Relaxed point defects in Ta11V4 (P42/mnm)

Each is one defect in a periodic cell, named by the atoms that it adds and removes. Nearby atoms may have rearranged, and its site needn't be the most stable one. Unless it was free, the lattice is the bulk crystal's, which may come from another functional.

One interstitial Be atom (BeTa66V24), relaxed in r2SCAN with the lattice free:
91
Lattice="9.8964 -0.0152 -0.0166 -0.0151 9.9117 0.0373 -0.0264 0.0595 15.7522" pbc="T T T"
Ta 1.918 1.754 1.258
Ta 6.797 3.1 1.286
Ta 3.079 6.762 1.321
Ta 8.039 8.024 1.328
Ta 9.744 3.483 2.158
Ta 6.195 0.31 2.6
Ta 8.821 0.971 2.615
V 4.275 2.4 2.609
V 2.418 4.236 2.638
Ta 4.926 4.947 2.618
V 7.436 5.628 2.554
Ta 0.276 6.151 2.627
V 5.576 7.48 2.635
Ta 1.004 8.825 2.644
Ta 3.653 9.545 2.65
Ta 1.832 1.83 3.902
Ta 6.713 3.084 3.931
Be 8.793 4.366 3.918
Ta 3.035 6.767 3.951
Ta 8.006 8.094 3.966
Ta 9.882 0.028 5.228
V 7.34 0.706 5.223
Ta 4.576 1.285 5.239
Ta 3.841 3.93 5.247
Ta 5.9 6.041 5.221
V 9.193 2.547 5.29
Ta 1.15 4.658 5.252
V 0.6 7.427 5.263
Ta 5.217 8.664 5.279
V 2.486 9.254 5.267
Ta 8.531 5.55 5.733
Ta 1.792 1.895 6.551
Ta 6.769 3.158 6.565
Ta 3.043 6.829 6.571
Ta 8.001 8.225 6.626
Ta 6.164 0.393 7.866
Ta 8.816 1.089 7.855
V 4.246 2.472 7.854
Ta 9.532 3.731 7.939
V 2.379 4.338 7.868
Ta 4.901 5 7.868
V 5.547 7.543 7.896
Ta 0.999 8.93 7.895
Ta 3.628 9.629 7.898
V 7.415 5.69 8.044
Ta 0.304 6.297 7.986
Ta 1.809 1.894 9.171
Ta 6.74 3.146 9.191
Ta 3.079 6.838 9.208
Ta 8 8.127 9.229
Ta 9.868 0.036 10.471
V 7.328 0.712 10.484
Ta 4.578 1.308 10.483
V 9.191 2.563 10.488
Ta 3.869 3.946 10.486
Ta 1.236 4.673 10.522
Ta 5.938 6.045 10.523
V 0.638 7.432 10.54
Ta 5.228 8.69 10.521
V 2.487 9.288 10.519
Ta 8.59 5.32 10.559
Ta 1.808 1.878 11.797
Ta 6.741 3.148 11.799
Ta 3.072 6.84 11.822
Ta 8.017 8.113 11.837
Ta 6.178 0.363 13.104
Ta 8.815 1.065 13.085
V 4.249 2.453 13.108
Ta 9.534 3.716 13.063
V 2.388 4.323 13.107
Ta 4.909 4.993 13.125
V 7.438 5.664 13.126
Ta 0.297 6.27 13.129
V 5.574 7.527 13.143
Ta 3.64 9.613 13.137
Ta 1.001 8.909 13.152
Ta 1.821 1.864 14.396
Ta 6.734 3.142 14.419
Ta 3.073 6.835 14.449
Ta 8.021 8.105 14.447
V 9.188 2.542 15.581
V 7.327 0.688 15.728
Ta 4.604 1.293 15.728
Ta 3.893 3.928 15.745
Ta 1.263 4.667 15.664
Ta 8.602 5.313 15.683
Ta 5.95 6.039 15.75
V 0.629 7.412 15.775
Ta 5.228 8.671 15.76
V 2.487 9.257 15.767
Ta 9.849 9.927 15.76
